Relaxed point defects in MoW3Te8As8 (R3m)

Each is one defect in a periodic cell, named by the atoms that it adds and removes. Nearby atoms may have rearranged, and its site needn't be the most stable one. Unless it was free, the lattice is the bulk crystal's, which may come from another functional.

Te in place of one W atom (As24Mo3Te25W8, charge -2), relaxed in r2SCAN+rVV10:
60
Lattice="-10.6756 -6.1636 0 -10.6756 6.1636 0 -3.5585 -2.0545 -11.6522" pbc="T T T"
Te -12.48 -1.162 -9.997
Te -19.701 -0.981 -9.993
Te -17.873 -4.074 -9.897
Te -14.375 -4.059 -9.912
Te -23.152 -1.171 -9.901
Te -8.835 -0.99 -9.908
Te -5.307 -1.013 -9.871
Te -14.232 1.967 -9.892
Te -17.723 2.082 -9.922
Te -16.121 -1.019 -9.802
Te -10.72 1.95 -9.806
Te -10.313 -3.893 -9.473
As -16.049 -5.132 -6.679
As -14.246 4.079 -6.671
As -12.431 -5.118 -6.643
As -21.335 -2.052 -6.599
As -14.223 -2.038 -6.603
As -7.142 -2.066 -6.481
As -17.828 -2.024 -6.536
As -10.669 -2.016 -6.454
As -19.539 1.021 -6.461
As -16.044 1.012 -6.517
As -12.447 0.986 -6.527
As -8.931 1.013 -6.514
As -16.007 -3.108 -5.256
As -3.567 -0.001 -5.319
As -10.72 -6.179 -5.183
As -12.494 -3.11 -5.178
As -14.253 -0.02 -5.161
As -7.087 0.036 -5.169
As -15.97 3.094 -5.167
As -12.473 3.101 -5.246
As -8.92 3.079 -5.161
As -8.911 -3.09 -5.07
As -17.778 -0.024 -5.068
As -10.69 0.027 -5.057
Te -6.778 -1.858 -2.25
Te -17.834 -2.165 -1.91
Te -12.573 1.042 -1.916
Te -12.42 -5.12 -1.841
Te -14.312 -2.026 -1.815
Te -10.825 -2 -1.803
Te -19.594 0.876 -1.805
Te -5.276 1.065 -1.815
Te -10.678 4.033 -1.821
Te -14.163 4.138 -1.8
Te -8.921 0.896 -1.732
Te -16.141 1.069 -1.73
W -12.587 -3.109 -0.027
W -5.373 -2.893 -0.035
Te -8.273 -2.752 -0.019
W -17.86 -0.245 -0.034
Mo -6.959 -0.121 -0.035
Mo -14.252 0.041 -0.032
W -3.487 0.046 -0.032
W -10.921 0.07 -0.039
W -12.452 2.982 -0.033
W -8.873 3.046 -0.034
W -5.422 3.105 -0.031
Mo -10.75 6.061 -0.026

Te in place of one W atom (As24Mo3Te25W8, charge -4), relaxed in r2SCAN+rVV10:
60
Lattice="-10.6756 -6.1636 0 -10.6756 6.1636 0 -3.5585 -2.0545 -11.6522" pbc="T T T"
Te -12.494 -1.177 -10.051
Te -19.7 -0.968 -10.027
Te -17.68 2.081 -9.965
Te -17.92 -4.059 -9.885
Te -14.367 -4.026 -9.913
Te -23.122 -1.208 -9.922
Te -8.83 -0.99 -9.875
Te -5.273 -0.969 -9.905
Te -14.23 1.942 -9.839
Te -10.731 1.911 -9.764
Te -16.158 -1.014 -9.678
Te -10.298 -3.891 -9.436
As -16.06 -5.128 -6.745
As -12.428 -5.115 -6.675
As -14.245 4.073 -6.733
As -21.322 -2.067 -6.571
As -14.226 -2.037 -6.628
As -7.137 -2.065 -6.495
As -17.862 -2.025 -6.518
As -10.676 -2.008 -6.497
As -19.534 1.011 -6.472
As -16.047 1.017 -6.525
As -12.443 0.976 -6.499
As -8.949 1.029 -6.497
As -3.581 -0.004 -5.374
As -16.01 -3.122 -5.291
As -12.502 3.113 -5.251
As -10.728 -6.169 -5.188
As -12.492 -3.112 -5.199
As -14.274 -0.035 -5.157
As -7.077 0.042 -5.195
As -15.953 3.107 -5.181
As -8.924 -3.085 -5.101
As -17.776 -0.016 -5.056
As -8.94 3.061 -5.093
As -10.68 0.004 -5.03
Te -6.758 -1.852 -2.273
Te -12.589 1.044 -2.014
Te -17.84 -2.203 -1.943
Te -10.679 4.014 -1.867
Te -12.389 -5.071 -1.796
Te -14.347 -2.012 -1.817
Te -10.825 -1.966 -1.78
Te -19.57 0.844 -1.769
Te -5.264 1.066 -1.838
Te -8.942 0.88 -1.665
Te -16.133 1.08 -1.683
Te -14.116 4.136 -1.743
W -12.594 -3.017 -0.017
W -5.39 -2.854 -0.029
Te -8.269 -2.72 -0.027
W -17.836 -0.344 -0.028
Mo -6.904 -0.142 -0.03
Mo -14.17 0.072 -0.021
W -11.062 0.134 -0.018
W -3.494 0.095 -0.024
W -12.375 2.882 -0.024
W -8.888 3.097 -0.031
W -5.476 3.065 -0.026
Mo -10.733 5.985 -0.018

Te in place of one W atom (As24Mo3Te25W8, charge -1, atomic moments summing to 0.9 μB), relaxed in r2SCAN+rVV10:
60
Lattice="-10.6756 -6.1636 0 -10.6756 6.1636 0 -3.5585 -2.0545 -11.6522" pbc="T T T"
Te -12.467 -1.145 -9.97
Te -19.679 -0.982 -9.976
Te -17.911 -4.064 -9.867
Te -14.393 -4.037 -9.913
Te -23.138 -1.198 -9.89
Te -8.838 -1.002 -9.899
Te -5.276 -0.982 -9.911
Te -14.242 1.933 -9.867
Te -17.733 2.087 -9.911
Te -16.118 -1.023 -9.809
Te -10.721 1.953 -9.818
Te -10.328 -3.906 -9.492
As -16.048 -5.127 -6.674
As -14.244 4.078 -6.668
As -12.431 -5.117 -6.626
As -21.34 -2.049 -6.585
As -14.223 -2.045 -6.587
As -7.143 -2.068 -6.498
As -17.821 -2.029 -6.533
As -10.671 -2.025 -6.454
As -19.547 1.021 -6.459
As -16.045 1.012 -6.52
As -12.448 0.994 -6.526
As -8.931 1.013 -6.52
As -3.572 -0.005 -5.316
As -10.72 -6.177 -5.171
As -16.01 -3.11 -5.243
As -12.491 -3.11 -5.166
As -14.252 -0.016 -5.164
As -7.089 0.03 -5.184
As -15.976 3.095 -5.178
As -12.478 3.102 -5.235
As -8.916 3.076 -5.164
As -8.905 -3.087 -5.077
As -17.779 -0.024 -5.077
As -10.688 0.025 -5.071
Te -6.788 -1.863 -2.23
Te -17.836 -2.163 -1.9
Te -12.569 1.039 -1.912
Te -12.389 -5.092 -1.798
Te -14.344 -2.018 -1.85
Te -10.846 -1.973 -1.811
Te -3.497 -2.018 -1.81
Te -19.58 0.844 -1.82
Te -8.906 0.914 -1.757
Te -5.274 1.053 -1.824
Te -10.69 4.002 -1.844
Te -16.12 1.07 -1.747
W -12.629 -3.011 -0.025
W -5.365 -2.91 -0.036
Te -8.301 -2.785 -0.029
W -17.818 -0.23 -0.035
Mo -6.978 -0.106 -0.035
Mo -14.251 0.02 -0.033
W -3.494 0.043 -0.03
W -10.876 0.112 -0.041
W -12.469 2.988 -0.033
W -8.887 3.042 -0.033
W -5.414 3.087 -0.033
Mo -10.7 5.986 -0.023

Te in place of one W atom (As24Mo3Te25W8, charge -3, atomic moments summing to 0.9 μB), relaxed in r2SCAN+rVV10:
60
Lattice="-10.6756 -6.1636 0 -10.6756 6.1636 0 -3.5585 -2.0545 -11.6522" pbc="T T T"
Te -12.482 -1.173 -10.023
Te -19.718 -0.966 -10.005
Te -17.897 -4.062 -9.896
Te -14.362 -4.047 -9.907
Te -23.132 -1.191 -9.911
Te -8.827 -0.989 -9.885
Te -5.282 -0.991 -9.885
Te -14.227 1.951 -9.858
Te -17.705 2.091 -9.933
Te -16.151 -1.011 -9.762
Te -10.725 1.921 -9.775
Te -10.303 -3.891 -9.454
As -16.059 -5.126 -6.733
As -12.425 -5.12 -6.678
As -14.246 4.072 -6.713
As -21.327 -2.06 -6.589
As -14.226 -2.032 -6.622
As -7.14 -2.07 -6.496
As -17.845 -2.021 -6.52
As -10.672 -2.008 -6.473
As -19.535 1.015 -6.468
As -16.047 1.008 -6.516
As -12.448 0.979 -6.516
As -8.94 1.017 -6.507
As -3.577 0 -5.369
As -16.005 -3.12 -5.279
As -12.491 3.108 -5.255
As -10.727 -6.172 -5.191
As -12.496 -3.116 -5.204
As -14.264 -0.031 -5.156
As -7.075 0.037 -5.192
As -15.962 3.101 -5.179
As -8.915 -3.087 -5.086
As -17.781 -0.018 -5.052
As -8.927 3.068 -5.131
As -10.689 0.017 -5.044
Te -6.765 -1.85 -2.259
Te -17.838 -2.195 -1.929
Te -12.595 1.049 -1.938
Te -12.395 -5.095 -1.811
Te -14.327 -2.019 -1.804
Te -10.818 -1.987 -1.788
Te -19.58 0.854 -1.783
Te -5.264 1.065 -1.825
Te -10.676 4.023 -1.839
Te -14.142 4.149 -1.776
Te -8.928 0.884 -1.69
Te -16.156 1.082 -1.709
W -12.581 -3.061 -0.016
W -5.377 -2.869 -0.031
Te -8.269 -2.738 -0.026
W -17.839 -0.317 -0.027
Mo -6.92 -0.129 -0.03
Mo -14.255 0.061 -0.026
W -10.988 0.096 -0.024
W -3.484 0.074 -0.024
W -12.42 2.964 -0.024
W -8.882 3.07 -0.028
W -5.445 3.083 -0.025
Mo -10.734 6.01 -0.016

Te in place of one Mo atom (As24Mo2Te25W9, charge -2), relaxed in r2SCAN+rVV10:
60
Lattice="-10.6756 -6.1636 0 -10.6756 6.1636 0 -3.5585 -2.0545 -11.6522" pbc="T T T"
Te -14.252 -4.243 -10.013
Te -10.799 2.109 -10.005
Te -10.622 -4.071 -9.9
Te -7.096 -4.097 -9.884
Te -16.014 -1.108 -9.884
Te -19.509 -0.999 -9.915
Te -8.975 -0.991 -9.898
Te -5.475 -0.98 -9.906
Te -14.26 1.911 -9.912
Te -17.9 -4.095 -9.804
Te -12.498 -1.128 -9.806
Te -12.089 -6.98 -9.447
As -7.145 -2.051 -6.682
As -16.024 0.999 -6.676
As -15.995 -5.123 -6.604
As -3.529 -2.037 -6.633
As -12.433 1.032 -6.603
As -12.446 -5.101 -6.453
As -21.315 -2.066 -6.455
As -17.82 -2.074 -6.52
As -14.223 -2.098 -6.533
As -10.707 -2.069 -6.523
As -19.592 1.012 -6.485
As -8.928 1.058 -6.538
As -5.345 -3.087 -5.316
As -14.249 0.018 -5.255
As -7.107 -0.027 -5.259
As -16.028 -3.104 -5.164
As -8.864 -3.046 -5.177
As -17.744 0.008 -5.17
As -10.696 -0.006 -5.165
As -3.594 -0.028 -5.172
As -12.494 3.061 -5.174
As -12.463 -3.053 -5.063
As -21.36 -0.008 -5.071
As -8.874 3.054 -5.065
Te -8.559 -4.942 -2.275
Te -14.349 -2.031 -1.915
Te -8.936 0.919 -1.914
Te -12.599 -5.084 -1.805
Te -7.062 -2.016 -1.824
Te -3.532 -2.04 -1.832
Te -12.463 0.953 -1.83
Te -15.949 1.058 -1.811
Te -5.413 1.056 -1.817
Te -10.701 3.96 -1.796
Te -10.696 -2.185 -1.711
Te -17.915 -2.006 -1.72
Te -10.045 -5.792 -0.019
W -8.714 -3.227 -0.036
W -16.02 -3.047 -0.034
W -12.715 -3.028 -0.037
W -5.289 -3.043 -0.034
Mo -14.234 -0.086 -0.032
W -10.658 -0.01 -0.034
Mo -7.202 0.02 -0.032
W -3.684 -0.017 -0.028
W -17.838 0.22 -0.037
W -8.967 2.833 -0.036
W -12.535 2.971 -0.028

Te in place of one Mo atom (As24Mo2Te25W9, charge -4), loosely relaxed in r2SCAN+rVV10:
60
Lattice="-10.6756 -6.1636 0 -10.6756 6.1636 0 -3.5585 -2.0545 -11.6522" pbc="T T T"
Te -14.23 -4.153 -10.03
Te -17.709 2.073 -10
Te -10.764 2.092 -10.003
Te -17.865 -4.087 -9.869
Te -10.607 -4.082 -9.869
Te -19.445 -0.978 -9.858
Te -9.05 -0.977 -9.861
Te -14.232 1.968 -9.904
Te -15.999 -1.102 -9.817
Te -12.482 -1.094 -9.795
Te -22.789 -0.97 -9.716
Te -5.671 -0.985 -9.684
As -14.197 4.109 -6.655
As -15.994 -5.111 -6.574
As -14.23 -2.114 -6.559
As -7.16 -2.087 -6.623
As -16.04 0.999 -6.637
As -12.415 1.029 -6.634
As -12.437 -5.134 -6.484
As -21.312 -2.065 -6.476
As -17.796 -2.078 -6.481
As -10.659 -2.099 -6.516
As -8.909 1.056 -6.541
As -19.56 1.02 -6.439
As -14.221 0 -5.275
As -15.994 3.081 -5.279
As -3.578 -0.052 -5.183
As -10.681 -0.02 -5.18
As -7.106 -0.033 -5.24
As -12.487 3.055 -5.179
As -16.002 -3.101 -5.112
As -12.462 -3.074 -5.104
As -8.864 -3.068 -5.078
As -21.355 -0.021 -5.074
As -17.738 -0.01 -5.106
As -8.891 3.054 -5.055
Te -12.801 -5.086 -2.023
Te -19.241 1.091 -2.047
Te -14.306 -2.029 -1.86
Te -7.049 -2.018 -1.869
Te -12.44 0.954 -1.917
Te -8.919 0.961 -1.933
Te -15.873 1.079 -1.895
Te -5.478 1.069 -1.863
Te -10.677 4.026 -1.806
Te -10.682 -2.095 -1.703
Te -17.887 -2.03 -1.741
Te -14.148 4.135 -1.736
W -17.589 0.124 -0.057
Te -10.67 -5.146 -0.034
W -12.68 -3.145 -0.035
W -8.669 -3.125 -0.046
Mo -14.194 0.01 -0.041
Mo -7.209 0.002 -0.035
W -10.672 0.116 -0.039
W -3.76 0.114 -0.028
W -12.395 2.869 -0.043
W -8.955 2.86 -0.034
W -15.989 3.072 -0.045
W -5.375 3.087 -0.042

Te in place of one Mo atom (As24Mo2Te25W9, charge -3, atomic moments summing to 0.9 μB), relaxed in r2SCAN+rVV10:
60
Lattice="-10.6756 -6.1636 0 -10.6756 6.1636 0 -3.5585 -2.0545 -11.6522" pbc="T T T"
Te -14.249 -4.254 -10.033
Te -10.809 2.116 -10.026
Te -10.613 -4.071 -9.9
Te -7.063 -4.079 -9.911
Te -16.019 -1.128 -9.865
Te -19.5 -0.99 -9.915
Te -8.996 -0.983 -9.881
Te -5.475 -0.961 -9.915
Te -14.241 1.893 -9.919
Te -17.928 -4.085 -9.771
Te -12.504 -1.158 -9.772
Te -12.087 -6.979 -9.441
As -7.147 -2.051 -6.704
As -16.025 0.999 -6.698
As -15.995 -5.118 -6.607
As -3.526 -2.035 -6.643
As -12.43 1.032 -6.604
As -12.447 -5.098 -6.461
As -21.313 -2.067 -6.46
As -17.819 -2.072 -6.52
As -14.225 -2.104 -6.528
As -10.707 -2.067 -6.522
As -19.59 1.015 -6.483
As -8.936 1.06 -6.533
As -5.347 -3.086 -5.332
As -14.256 0.023 -5.264
As -7.108 -0.033 -5.27
As -16.035 -3.106 -5.154
As -8.857 -3.04 -5.178
As -17.736 0.012 -5.171
As -10.703 -0.011 -5.153
As -3.594 -0.028 -5.174
As -12.495 3.064 -5.175
As -12.46 -3.056 -5.057
As -21.363 -0.008 -5.074
As -8.875 3.06 -5.059
Te -8.553 -4.938 -2.284
Te -14.371 -2.023 -1.938
Te -8.94 0.892 -1.938
Te -12.601 -5.064 -1.79
Te -7.053 -2.013 -1.824
Te -3.501 -2.022 -1.804
Te -12.464 0.937 -1.845
Te -15.938 1.065 -1.808
Te -5.433 1.064 -1.828
Te -10.683 3.94 -1.788
Te -10.697 -2.194 -1.687
Te -17.924 -2.002 -1.693
W -8.696 -3.239 -0.037
W -16.009 -3.052 -0.03
W -12.769 -2.984 -0.028
W -5.279 -3.036 -0.033
Mo -14.233 -0.098 -0.029
W -10.659 0.003 -0.031
Mo -7.216 0.02 -0.029
W -3.706 0.035 -0.026
W -17.834 0.244 -0.037
Te -20.722 0.361 -0.029
W -8.956 2.759 -0.029
W -12.501 2.927 -0.026

Te in place of one As atom (As23Mo3Te25W9, charge -1), relaxed in r2SCAN+rVV10:
60
Lattice="-10.6756 -6.1636 0 -10.6756 6.1636 0 -3.5585 -2.0545 -11.6522" pbc="T T T"
Te -12.389 -7.154 -9.95
Te -17.753 -4.095 -9.912
Te -14.188 -4.092 -9.94
Te -10.64 -4.093 -9.94
Te -7.09 -4.094 -9.92
Te -19.54 -1.006 -9.936
Te -15.976 -0.999 -9.908
Te -12.422 -1.002 -9.91
Te -8.851 -1.01 -9.906
Te -5.302 -1.004 -9.938
Te -14.196 2.074 -9.935
Te -10.637 2.084 -9.941
Te -3.56 -2.051 -6.876
As -17.849 -2.127 -6.556
As -10.759 -2.072 -6.554
As -16.069 -5.103 -6.534
As -12.505 -5.109 -6.534
As -8.901 -5.136 -6.5
As -21.353 -2.097 -6.538
As -14.294 -2.066 -6.54
As -12.462 0.967 -6.537
As -8.949 0.994 -6.545
As -7.054 -2.15 -6.331
As -16.075 1.137 -6.33
As -10.72 -6.183 -5.181
As -16.063 -3.072 -5.15
As -12.521 -3.068 -5.155
As -10.696 -0.05 -5.155
As -3.614 -0.04 -5.216
As -8.926 3.024 -5.156
As -12.516 3.058 -5.224
As -8.971 -3.09 -5.117
As -17.839 -0.07 -5.123
As -14.244 -0.019 -5.141
As -7.146 0.014 -5.144
As -5.88 -3.39 -4.565
Te -12.42 -5.119 -1.852
Te -14.202 -2.037 -1.855
Te -7.081 -2.007 -1.857
Te -3.517 -2.031 -1.863
Te -19.534 1.048 -1.889
Te -15.954 1.034 -1.862
Te -8.865 1.046 -1.854
Te -5.297 1.044 -1.854
Te -12.419 1.052 -1.852
Te -10.644 4.128 -1.853
Te -17.756 -2.05 -1.845
Te -10.651 -2.024 -1.848
W -15.963 -3.074 -0.057
W -12.432 -3.06 -0.065
W -8.853 -3.072 -0.092
Mo -21.297 0.029 -0.065
W -17.759 0.035 -0.091
W -10.641 0.036 -0.056
W -3.528 0.011 -0.061
W -15.975 3.1 -0.082
W -12.429 3.103 -0.06
W -8.869 3.088 -0.063
Mo -14.188 0.007 -0.049
Mo -7.086 0.04 -0.049

Te in place of one As atom (As23Mo3Te25W9, charge -3), relaxed in r2SCAN+rVV10:
60
Lattice="-10.6756 -6.1636 0 -10.6756 6.1636 0 -3.5585 -2.0545 -11.6522" pbc="T T T"
Te -10.608 -4.105 -9.971
Te -7.162 -4.132 -9.967
Te -10.702 2.054 -10.009
Te -17.753 -4.142 -9.897
Te -14.199 -4.144 -9.905
Te -23.117 -1.081 -9.917
Te -15.989 -1.056 -9.941
Te -8.872 -1.036 -9.868
Te -14.237 2.037 -9.859
Te -5.303 -1.072 -9.841
Te -12.46 -1.078 -9.728
Te -19.498 -1.109 -9.648
As -16.007 -5.297 -6.856
As -8.977 -5.022 -6.651
As -12.431 1.101 -6.679
As -12.485 -5.117 -6.594
As -21.424 -2.025 -6.605
As -10.665 -2.039 -6.602
As -7.168 -1.984 -6.561
As -16.05 1.066 -6.603
As -8.906 1.07 -6.605
As -17.786 -2.06 -6.487
As -14.344 -2.118 -6.468
As -3.553 -2.023 -6.541
As -10.719 0.031 -5.261
As -17.896 0.084 -5.265
As -14.19 0.077 -5.281
As -7.042 0.122 -5.291
As -3.654 0.07 -5.274
As -10.692 -6.14 -5.243
As -12.445 -3.069 -5.218
As -8.935 -3.066 -5.165
As -5.378 -3.041 -5.214
As -12.457 3.045 -5.166
As -8.987 3.113 -5.226
Te -16.083 -2.575 -4.554
Te -15.951 0.95 -2.026
Te -12.432 -5.172 -1.891
Te -8.894 0.985 -1.947
Te -14.167 -2.077 -1.776
Te -10.645 -2.085 -1.789
Te -19.542 0.977 -1.784
Te -5.324 1 -1.818
Te -10.674 4.079 -1.841
Te -7.04 -2.048 -1.722
Te -12.429 0.994 -1.747
Te -14.278 4.079 -1.739
Te -17.853 -2.046 -1.64
W -12.421 -3.198 -0.014
W -8.876 -3.126 -0.024
Mo -14.343 0.006 -0.017
W -10.54 0 -0.018
W -3.506 0.088 -0.028
W -17.587 0.195 -0.005
Mo -7.19 0.159 -0.014
W -16.018 2.741 -0.018
W -9.039 2.87 -0.008
W -5.26 3.011 -0.027
W -12.405 3.099 -0.022
Mo -10.748 6.115 -0.04

Te in place of one As atom (As55Mo7Te57W21, charge +1), relaxed in r2SCAN+rVV10:
140
Lattice="-3.5585 -10.2726 11.6522 -10.6756 -2.0545 -11.6522 7.1171 -8.2181 -11.6522" pbc="T T T"
As -5.347 -13.372 -18.214
As -3.558 -10.316 -18.217
As -0.011 -10.287 -18.214
As -5.346 -7.328 -18.233
As -5.346 -11.321 -16.833
As -1.778 -11.322 -16.828
As -3.539 -8.269 -16.831
Te -5.339 -13.355 -13.472
Te -1.78 -13.357 -13.474
Te -7.12 -10.276 -13.471
Te -3.559 -10.277 -13.464
Te 0 -10.276 -13.474
Te -5.339 -7.198 -13.465
Te -1.777 -7.194 -13.475
W -5.331 -17.465 -11.679
W -7.119 -14.373 -11.681
Mo -3.56 -14.378 -11.677
W -5.347 -11.302 -11.677
W -1.773 -11.303 -11.681
W 1.773 -11.303 -11.681
Mo -7.122 -8.216 -11.679
W -3.556 -8.21 -11.679
Mo -0.001 -8.217 -11.681
W 3.556 -8.208 -11.678
W -8.907 -5.143 -11.678
W -5.333 -5.139 -11.681
Te -5.338 -19.518 -9.887
Te -7.117 -16.438 -9.898
Te -3.557 -16.438 -9.889
Te -8.897 -13.357 -9.891
Te -5.342 -13.357 -9.887
Te -1.778 -13.355 -9.889
Te 1.778 -13.356 -9.889
Te -7.12 -10.274 -9.888
Te -3.559 -10.275 -9.898
Te 0 -10.276 -9.889
Te 3.557 -10.276 -9.896
Te -8.899 -7.195 -9.885
Te -5.339 -7.192 -9.89
Te -1.779 -7.195 -9.887
Te 1.775 -7.195 -9.888
Te 5.336 -7.191 -9.889
Te -10.678 -4.113 -9.888
Te -7.12 -4.111 -9.898
Te -3.56 -4.11 -9.893
As -5.343 -17.472 -6.565
As -1.788 -17.469 -6.563
As -3.533 -14.377 -6.562
As -0.003 -14.387 -6.561
As 3.545 -14.382 -6.56
As -7.009 -14.32 -6.577
As -8.905 -11.299 -6.562
As -5.321 -11.279 -6.562
As -1.78 -11.299 -6.559
As 1.767 -11.313 -6.562
As 3.54 -8.261 -6.567
As -10.685 -8.223 -6.561
As -7.121 -8.222 -6.558
As -3.563 -8.215 -6.558
As -0.011 -8.226 -6.56
As -8.9 -5.153 -6.561
As -5.349 -5.143 -6.558
As -1.795 -5.139 -6.562
As 1.76 -5.148 -6.567
As -3.581 -2.06 -6.56
As -3.563 -18.502 -5.186
As -5.293 -15.417 -5.175
As -1.77 -15.418 -5.177
As 1.773 -15.412 -5.179
As -10.711 -12.285 -5.179
As -7.1 -12.285 -5.175
As -3.553 -12.324 -5.177
As -0.007 -12.335 -5.18
As 3.548 -12.332 -5.179
As 1.761 -9.265 -5.178
As -8.903 -9.244 -5.18
As -5.336 -9.234 -5.173
As -1.787 -9.246 -5.177
As -10.681 -6.171 -5.18
As -7.122 -6.171 -5.175
As -3.566 -6.163 -5.178
As -0.016 -6.17 -5.183
As 3.522 -6.214 -5.183
As -5.351 -3.089 -5.177
As -1.806 -3.087 -5.179
Te -8.903 -15.41 -5.107
Te -1.78 -17.467 -1.822
Te 1.778 -17.467 -1.82
Te -10.683 -14.381 -1.804
Te -7.113 -14.381 -1.813
Te -3.557 -14.382 -1.811
Te -0.001 -14.385 -1.822
Te 3.559 -14.383 -1.814
Te -12.459 -11.297 -1.821
Te -8.9 -11.297 -1.825
Te -5.336 -11.298 -1.82
Te -1.78 -11.3 -1.819
Te 1.779 -11.302 -1.823
Te -10.676 -8.215 -1.821
Te -7.115 -8.217 -1.815
Te -3.558 -8.218 -1.82
Te -0.003 -8.222 -1.813
Te -5.339 -5.136 -1.824
Te -1.78 -5.137 -1.825
Te 1.776 -5.14 -1.823
Te -3.559 -2.054 -1.814
Te -0.002 -2.054 -1.819
W -5.342 -15.416 -0.027
W -1.775 -15.415 -0.028
W 1.774 -15.411 -0.03
W -10.677 -12.314 -0.028
Mo -7.121 -12.322 -0.031
W -3.56 -12.319 -0.024
Mo 0 -12.326 -0.029
W -8.903 -9.246 -0.031
W -5.332 -9.248 -0.028
W -1.786 -9.248 -0.025
W 1.783 -9.249 -0.027
W -7.117 -6.154 -0.029
Mo -3.56 -6.16 -0.03
W -0.002 -6.155 -0.03
W -1.775 -3.084 -0.029
Te -3.56 -14.386 1.756
Te -0.002 -14.385 1.755
Te -8.898 -11.299 1.76
Te -5.342 -11.301 1.763
Te -1.779 -11.302 1.764
Te -7.118 -8.219 1.755
Te -3.562 -8.218 1.763
Te -0.001 -8.219 1.757
Te -1.781 -5.138 1.758
As -3.606 -12.323 5.082
As -0.123 -12.264 5.07
As -5.36 -9.245 5.09
As -1.814 -9.222 5.084
As -1.84 -13.361 6.467
As -7.13 -10.279 6.472
As -3.58 -10.27 6.467
As -1.792 -7.179 6.475
Mo -3.558 -10.27 11.628

As in place of one Te atom (As57Mo7Te55W21, charge -1), relaxed in r2SCAN+rVV10:
140
Lattice="-3.5585 -10.2726 11.6522 -10.6756 -2.0545 -11.6522 7.1171 -8.2181 -11.6522" pbc="T T T"
As -5.341 -13.36 -18.218
As -3.56 -10.277 -18.214
As 0 -10.278 -18.22
As -5.339 -7.193 -18.222
As -5.34 -11.304 -16.839
As -1.775 -11.304 -16.838
As -3.557 -8.217 -16.84
Te -3.559 -10.267 -13.561
Te -5.332 -13.341 -13.466
Te -1.787 -13.342 -13.464
Te -7.109 -10.265 -13.464
Te -0.012 -10.265 -13.465
Te -5.335 -7.197 -13.463
Te -1.784 -7.195 -13.464
W -5.325 -17.46 -11.675
W -7.118 -14.361 -11.677
Mo -3.561 -14.387 -11.682
W -0.002 -14.363 -11.677
W -5.272 -11.254 -11.696
W -1.849 -11.255 -11.696
W 1.763 -11.301 -11.676
W -3.561 -8.291 -11.696
Mo -7.13 -8.207 -11.68
Mo 0.007 -8.206 -11.681
W 3.552 -8.197 -11.674
W -8.909 -5.144 -11.674
W -5.328 -5.14 -11.675
As -3.56 -10.269 -10.062
Te -5.338 -19.514 -9.884
Te -7.108 -16.423 -9.894
Te -3.557 -16.427 -9.881
Te -8.887 -13.345 -9.882
Te -5.315 -13.304 -9.902
Te -1.803 -13.306 -9.903
Te 1.767 -13.344 -9.88
Te -7.069 -10.272 -9.902
Te -0.053 -10.271 -9.901
Te 3.544 -10.264 -9.894
Te -8.895 -7.191 -9.879
Te -5.311 -7.232 -9.9
Te -1.809 -7.229 -9.901
Te 1.771 -7.187 -9.88
Te 5.336 -7.183 -9.883
Te -10.68 -4.107 -9.884
Te -7.117 -4.119 -9.894
Te -3.56 -4.118 -9.881
As -5.337 -17.468 -6.569
As -1.779 -17.468 -6.566
As -10.676 -14.385 -6.567
As -7.116 -14.387 -6.577
As -3.558 -14.388 -6.579
As -0.003 -14.385 -6.574
As 3.556 -14.386 -6.564
As -8.897 -11.301 -6.575
As -5.331 -11.3 -6.613
As -1.786 -11.301 -6.609
As 1.777 -11.302 -6.574
As -10.677 -8.223 -6.562
As -7.122 -8.221 -6.575
As -3.56 -8.231 -6.614
As 0.002 -8.221 -6.58
As 3.557 -8.221 -6.569
As -8.898 -5.143 -6.564
As -5.342 -5.143 -6.575
As -1.78 -5.142 -6.577
As 1.778 -5.139 -6.567
As -3.559 -2.06 -6.566
As -3.556 -18.494 -5.187
As -8.891 -15.409 -5.19
As -5.334 -15.409 -5.193
As -1.779 -15.408 -5.191
As 1.776 -15.409 -5.187
As -10.669 -12.328 -5.189
As -7.101 -12.323 -5.212
As -3.558 -12.321 -5.217
As -0.01 -12.322 -5.207
As 3.555 -12.327 -5.187
As -8.891 -9.25 -5.187
As -5.327 -9.253 -5.218
As -1.785 -9.25 -5.219
As 1.778 -9.247 -5.192
As -10.676 -6.166 -5.183
As -7.114 -6.169 -5.187
As -3.557 -6.183 -5.212
As -0.001 -6.169 -5.194
As 3.561 -6.165 -5.188
As -5.335 -3.09 -5.189
As -1.778 -3.09 -5.19
Te -1.78 -17.457 -1.824
Te 1.778 -17.457 -1.814
Te -10.677 -14.386 -1.803
Te -7.119 -14.385 -1.817
Te -3.559 -14.381 -1.805
Te 0.004 -14.373 -1.813
Te 3.564 -14.373 -1.805
Te -12.455 -11.296 -1.813
Te -8.897 -11.302 -1.814
Te -5.339 -11.299 -1.812
Te -1.78 -11.293 -1.814
Te 1.784 -11.291 -1.818
Te -10.674 -8.216 -1.824
Te -7.121 -8.213 -1.804
Te -3.562 -8.213 -1.811
Te 0.001 -8.211 -1.803
Te -5.345 -5.128 -1.819
Te -1.787 -5.129 -1.813
Te 1.775 -5.133 -1.825
Te -0.004 -2.051 -1.812
Te -3.567 -2.046 -1.803
W -5.351 -15.41 -0.024
W -1.771 -15.413 -0.024
W 1.778 -15.405 -0.023
W -10.679 -12.321 -0.022
Mo -7.119 -12.331 -0.022
W -3.557 -12.317 -0.021
Mo 0.003 -12.314 -0.023
W -8.911 -9.246 -0.024
W -5.338 -9.245 -0.021
W -1.787 -9.242 -0.02
W 1.789 -9.246 -0.024
Mo -3.57 -6.154 -0.022
W -0.001 -6.143 -0.023
W -1.781 -3.076 -0.021
Te -3.561 -14.389 1.758
Te 0.002 -14.375 1.762
Te -8.898 -11.3 1.765
Te -5.339 -11.3 1.768
Te -1.778 -11.295 1.769
Te -7.127 -8.209 1.757
Te -3.563 -8.213 1.768
Te 0.008 -8.21 1.757
Te -1.786 -5.13 1.765
As -3.56 -12.332 5.085
As -5.34 -9.248 5.087
As -1.779 -9.249 5.087
As -1.777 -13.356 6.465
As -7.115 -10.277 6.466
As -3.557 -10.276 6.464
As -1.779 -7.194 6.469
Mo -3.562 -10.265 11.631
